Relaxed point defects in MgRu2O6 (P42/mnm)

Each is one defect in a periodic cell, named by the atoms that it adds and removes. Nearby atoms may have rearranged, and its site needn't be the most stable one. Unless it was free, the lattice is the bulk crystal's, which may come from another functional.

One interstitial Br atom (BrMg8O48Ru16), relaxed in r2SCAN with the lattice free:
73
Lattice="9.0862 -0.04 0 -4.5237 -4.7184 9.0485 0.0776 -18.9534 18.097" pbc="T T T"
O 1.021 -0.88 1.605
O 5.575 -0.876 1.612
O 8.267 -3.968 4.471
O 3.708 -3.913 4.531
Mg 6.85 -2.418 4.512
O 3.322 -6.224 6.049
Ru 4.623 -4.777 6.031
Ru 0.083 -4.73 6.011
O 7.864 -6.223 6.064
O 1.408 -3.311 6.063
O 5.889 -3.293 6.079
O 1.051 -5.595 7.422
O 5.584 -5.639 7.429
Ru 6.894 -7.064 7.464
Ru 2.356 -7.03 7.467
Mg 4.451 -9.487 9.041
Mg 7.203 -9.45 9.041
O 5.971 -7.919 9.041
O 1.341 -7.615 9.041
O 3.244 -6.267 9.041
O -1.352 -6.234 9.041
Mg -4.43 -4.753 9.041
Mg 0.065 -4.738 9.041
O 5.694 -10.328 10.497
O 3.605 -8.561 10.603
O -0.99 -8.549 10.611
Ru -2.192 -7.024 10.619
Ru 2.356 -7.03 10.615
O 1.038 -10.526 10.673
O 3.402 -10.989 11.927
O 1.333 -8.018 11.935
O -1.225 -10.929 11.978
Ru 4.646 -9.473 11.982
O -3.193 -7.952 11.986
Ru 0.013 -9.445 12.053
O -3.567 -10.27 13.52
O 3.747 -13.39 13.552
O 8.306 -13.445 13.611
Mg -2.197 -11.855 13.571
Mg 2.368 -11.823 13.553
O 0.971 -10.28 13.555
Ru 0.123 -14.192 15.149
Ru 4.576 -14.203 15.078
O 1.369 -12.711 15.145
O 3.338 -15.688 15.153
O 7.965 -15.748 15.204
O 5.896 -12.776 15.196
Ru 7.022 -16.754 16.53
Ru 2.398 -16.671 16.526
O 5.6 -15.285 16.458
O -0.919 -13.28 16.528
O 3.573 -13.308 16.52
O 1.17 -15.046 16.634
O 1.522 -17.46 18.09
O 6.105 -17.502 18.09
O 3.335 -15.959 18.09
O -1.224 -15.882 18.09
Br -3.452 -14.347 18.09
Ru -2.064 -16.714 19.649
O -0.815 -18.116 19.654
O 3.704 -18.091 19.704
Ru 2.398 -16.671 19.653
O -1.163 -20.419 21.082
O 3.38 -20.418 21.067
Ru 0.138 -18.972 21.1
Ru 4.684 -18.965 21.121
O -3.077 -17.506 21.068
O 1.404 -17.488 21.052
Mg 2.407 -21.3 22.627
O 1.01 -19.757 22.624
O -3.528 -19.746 22.659
O -0.82 -22.809 25.524
O 3.748 -22.874 25.574
